Relaxed structures from a DFT study of interstitial H at the asymmetric 52.2° grain boundary (3 -4 0)/(2 -11 10) (Σ75) in bcc Mo

They can include metastable forms and reference structures, such as a clean host or a free molecule. Learned potentials proposed many of the starting structures, and made any amorphous part.

The boundary with its guest (H2Mo294), relaxed in r2SCAN:
296
Lattice="9.4523 0 -0.0047 -3.1508 15.7539 -0.0004 2.8155 -1.039 31.3682" pbc="T T T"
Mo -1.575 7.877 0
Mo 1.575 7.876 0.004
Mo 4.711 7.874 -0.003
Mo 0.03 5.671 0.308
Mo 3.178 5.675 0.301
Mo 6.328 5.671 0.299
Mo 1.614 3.465 0.607
Mo 4.763 3.464 0.61
Mo 7.913 3.462 0.615
Mo 0.013 1.251 0.932
Mo 3.171 1.251 0.929
Mo 6.312 1.251 0.933
Mo -1.594 14.808 1.269
Mo 1.553 14.809 1.285
Mo 4.701 14.809 1.274
Mo -0.043 12.623 1.592
Mo 3.103 12.615 1.602
Mo 6.255 12.62 1.588
Mo -1.621 10.403 1.89
Mo 1.536 10.404 1.911
Mo 4.682 10.409 1.903
Mo 0.005 8.179 2.203
Mo 3.152 8.181 2.217
Mo 6.288 8.179 2.204
Mo 1.618 5.975 2.532
Mo 4.766 5.989 2.525
Mo 7.921 5.981 2.522
Mo 0.06 3.796 2.805
Mo 3.213 3.803 2.795
Mo 6.364 3.803 2.801
Mo 1.621 1.564 3.089
Mo 4.77 1.563 3.112
Mo 7.906 1.553 3.115
Mo -0.043 15.105 3.524
Mo 3.093 15.109 3.53
Mo 6.252 15.108 3.495
Mo -1.657 12.946 3.797
Mo 1.489 12.974 3.839
Mo 4.64 12.964 3.813
Mo 3.066 10.722 4.093
Mo 6.21 10.748 4.069
Mo -0.085 10.755 4.059
Mo 7.845 8.474 4.342
Mo 1.607 8.455 4.406
Mo 4.7 8.489 4.419
Mo 0.087 6.245 4.807
Mo 3.237 6.272 4.778
Mo 6.395 6.255 4.769
Mo 1.717 4.095 5.026
Mo 4.865 4.12 5.003
Mo 8.019 4.105 5.022
Mo 0.134 1.88 5.164
Mo 3.281 1.893 5.178
Mo 6.41 1.897 5.202
Mo -1.738 15.41 5.73
Mo 4.506 15.371 5.858
Mo 1.378 15.391 6.033
Mo 2.902 13.235 6.115
Mo -0.237 13.258 6.143
Mo 6.102 13.321 6.105
Mo 1.393 11.016 6.205
Mo 4.552 11.105 6.214
Mo 7.668 11.072 6.212
Mo -0.098 8.786 6.327
Mo 6.263 8.753 6.449
Mo 3.174 8.749 6.631
Mo 4.936 6.561 7.047
Mo 8.218 1.896 7.218
Mo 3.466 4.296 7.22
Mo 1.804 6.386 7.245
Mo 8.126 6.579 7.184
Mo 1.983 1.9 7.268
Mo 5.124 2.18 7.333
Mo 0.29 4.175 7.254
Mo 6.656 4.392 7.274
Mo 1.1 8.813 8.393
Mo 7.852 9.464 8.434
Mo 5.23 10.175 8.46
Mo 2.654 11.054 8.458
Mo -0.038 11.689 8.504
Mo 6.788 12.394 8.509
Mo 4.202 13.228 8.498
Mo 1.493 13.918 8.589
Mo -1.148 14.69 8.593
Mo 5.685 15.408 8.73
Mo 6.174 0.318 8.94
H 5.41 7.036 8.892
Mo 3.477 1.027 9.211
Mo 0.712 1.923 9.398
Mo 7.559 2.727 9.448
Mo 2.289 4.11 9.541
Mo 4.941 3.398 9.563
Mo 9.132 4.927 9.655
Mo 6.531 5.621 9.714
Mo 3.885 6.285 9.747
Mo 1.378 6.971 10.109
Mo 8.25 7.736 10.208
Mo 5.627 8.471 10.29
Mo 3.057 9.233 10.419
Mo 0.436 10.023 10.59
Mo 7.266 10.733 10.644
Mo 4.643 11.472 10.684
Mo 2.013 12.229 10.756
Mo -0.64 12.951 10.806
Mo 6.192 13.683 10.868
Mo 3.557 14.408 10.968
Mo 0.899 15.101 11.099
Mo 1.394 0.085 11.235
Mo 8.191 0.819 11.344
Mo 5.565 1.551 11.46
Mo 2.919 2.286 11.594
Mo 9.736 3.049 11.71
Mo 7.107 3.784 11.796
Mo 4.474 4.524 11.867
Mo 1.872 5.232 12
Mo 8.696 5.972 12.131
Mo 6.091 6.7 12.215
Mo 3.49 7.445 12.331
Mo 0.881 8.187 12.483
Mo 7.717 8.933 12.584
Mo 5.119 9.666 12.675
Mo 2.518 10.414 12.779
Mo -0.12 11.167 12.883
Mo 6.699 11.905 12.963
Mo 4.078 12.629 13.047
Mo 1.441 13.358 13.144
Mo -1.201 14.094 13.241
Mo 5.612 14.816 13.341
Mo 6.123 -0.213 13.449
Mo 3.49 0.521 13.563
Mo 10.296 1.249 13.672
Mo 7.659 1.982 13.78
Mo 5.034 2.719 13.887
Mo 2.411 3.455 13.99
Mo 9.231 4.191 14.1
Mo 6.604 4.926 14.205
Mo 3.998 5.664 14.306
Mo 1.385 6.4 14.428
Mo 8.215 7.137 14.538
Mo 5.602 7.881 14.645
Mo 3 8.623 14.754
Mo 0.379 9.365 14.867
Mo 7.204 10.104 14.972
Mo 4.588 10.844 15.074
Mo 1.967 11.579 15.175
Mo -0.665 12.313 15.275
Mo 6.155 13.046 15.376
Mo 3.522 13.776 15.476
Mo 0.888 14.504 15.579
Mo 7.701 15.232 15.68
Mo 8.213 0.207 15.79
Mo 5.58 0.935 15.894
Mo 2.946 1.665 15.993
Mo 9.767 2.398 16.094
Mo 7.134 3.132 16.195
Mo 4.514 3.867 16.296
Mo 1.898 4.607 16.397
Mo 8.722 5.346 16.503
Mo 6.102 6.088 16.616
Mo 3.5 6.83 16.725
Mo 0.887 7.573 16.831
Mo 7.716 8.311 16.941
Mo 5.104 9.047 17.064
Mo 2.497 9.785 17.164
Mo -0.13 10.52 17.27
Mo 6.691 11.256 17.379
Mo 4.068 11.992 17.482
Mo 1.442 12.729 17.59
Mo -1.194 13.462 17.697
Mo 5.611 14.19 17.806
Mo 2.979 14.924 17.92
Mo 3.49 -0.105 18.028
Mo 10.302 0.617 18.128
Mo 7.661 1.353 18.226
Mo 5.023 2.082 18.323
Mo 2.402 2.806 18.407
Mo 9.222 3.544 18.487
Mo 6.583 4.297 18.59
Mo 3.982 5.045 18.694
Mo 1.385 5.778 18.786
Mo 8.22 6.523 18.886
Mo 5.612 7.265 19.038
Mo 3.01 8.011 19.154
Mo 0.405 8.739 19.238
Mo 7.23 9.479 19.369
Mo 4.627 10.187 19.502
Mo 1.994 10.927 19.573
Mo -0.634 11.662 19.66
Mo 6.183 12.425 19.775
Mo 3.536 13.16 19.909
Mo 0.91 13.892 20.025
Mo 7.708 14.626 20.134
Mo 8.202 -0.391 20.271
Mo 5.545 0.303 20.402
Mo 2.909 1.028 20.502
Mo 9.742 1.76 20.563
Mo 7.088 2.482 20.613
Mo 4.459 3.239 20.686
Mo 1.836 3.978 20.725
Mo 8.665 4.688 20.779
Mo 6.044 5.478 20.951
Mo 3.475 6.24 21.08
Mo 0.851 6.975 21.162
Mo 7.723 7.74 21.26
Mo 5.217 8.426 21.622
Mo 2.57 9.09 21.656
Mo -0.031 9.784 21.714
Mo 6.812 10.601 21.828
Mo 4.16 11.312 21.806
Mo 1.543 11.984 21.921
Mo 8.389 12.788 21.971
Mo 5.624 13.684 22.159
Mo 2.928 14.393 22.429
H 3.707 7.679 22.471
Mo 3.416 -0.697 22.64
Mo 10.249 0.021 22.776
Mo 7.608 0.793 22.78
Mo 4.899 1.483 22.871
Mo 2.313 2.317 22.861
Mo 9.14 3.022 22.866
Mo 6.448 3.657 22.912
Mo 3.871 4.536 22.909
Mo 1.25 5.247 22.936
Mo 8.001 5.898 22.976
Mo 3.977 12.531 24.036
Mo 7.298 8.325 24.124
Mo 2.445 10.319 24.095
Mo 5.636 10.415 24.149
Mo 8.812 10.536 24.115
Mo 7.119 12.811 24.102
Mo 0.975 8.132 24.186
Mo 0.883 12.815 24.151
Mo 4.165 8.15 24.322
Mo 5.927 5.962 24.738
Mo 2.839 5.958 24.921
Mo 9.199 5.925 25.043
Mo 9.338 1.453 25.226
Mo 1.434 3.639 25.157
Mo 4.55 3.606 25.155
Mo 7.708 3.694 25.164
Mo 7.724 -0.681 25.337
Mo 3 1.39 25.264
Mo 6.199 1.476 25.254
Mo 4.595 -0.66 25.511
Mo 10.84 -0.699 25.639
Mo 2.692 12.814 26.167
Mo 5.82 12.818 26.191
Mo 8.967 12.83 26.205
Mo 1.082 10.606 26.348
Mo 7.384 10.616 26.344
Mo 4.237 10.591 26.367
Mo 5.865 8.438 26.591
Mo 2.706 8.456 26.6
Mo 9.015 8.466 26.562
Mo 1.256 6.237 27.027
Mo 4.401 6.222 26.951
Mo 7.495 6.256 26.963
Mo 2.891 3.963 27.301
Mo 6.036 3.989 27.277
Mo 9.186 3.956 27.311
Mo 7.612 1.737 27.531
Mo 4.461 1.747 27.557
Mo 10.758 1.765 27.573
Mo 6.008 -0.398 27.839
Mo 9.144 -0.394 27.846
Mo 2.849 -0.397 27.874
Mo 4.332 13.148 28.257
Mo 7.481 13.147 28.281
Mo 1.195 13.158 28.254
Mo 2.738 10.908 28.568
Mo 5.889 10.908 28.574
Mo 9.041 10.915 28.565
Mo 1.181 8.73 28.848
Mo 4.336 8.722 28.845
Mo 7.484 8.735 28.837
Mo 2.813 6.532 29.166
Mo 5.95 6.53 29.152
Mo 9.096 6.532 29.166
Mo 4.419 4.302 29.466
Mo 7.565 4.307 29.458
Mo 10.722 4.307 29.479
Mo 2.846 2.091 29.781
Mo 5.999 2.096 29.767
Mo 9.145 2.088 29.778
Mo 4.4 -0.098 30.095
Mo 7.548 -0.098 30.085
Mo 10.695 -0.097 30.101
Mo 2.79 13.46 30.437
Mo 5.931 13.46 30.44
Mo 9.088 13.46 30.437
Mo 1.188 11.249 30.754
Mo 4.339 11.247 30.76
Mo 7.488 11.246 30.762
Mo 2.774 9.04 31.071
Mo 5.923 9.035 31.069
Mo 9.071 9.04 31.061
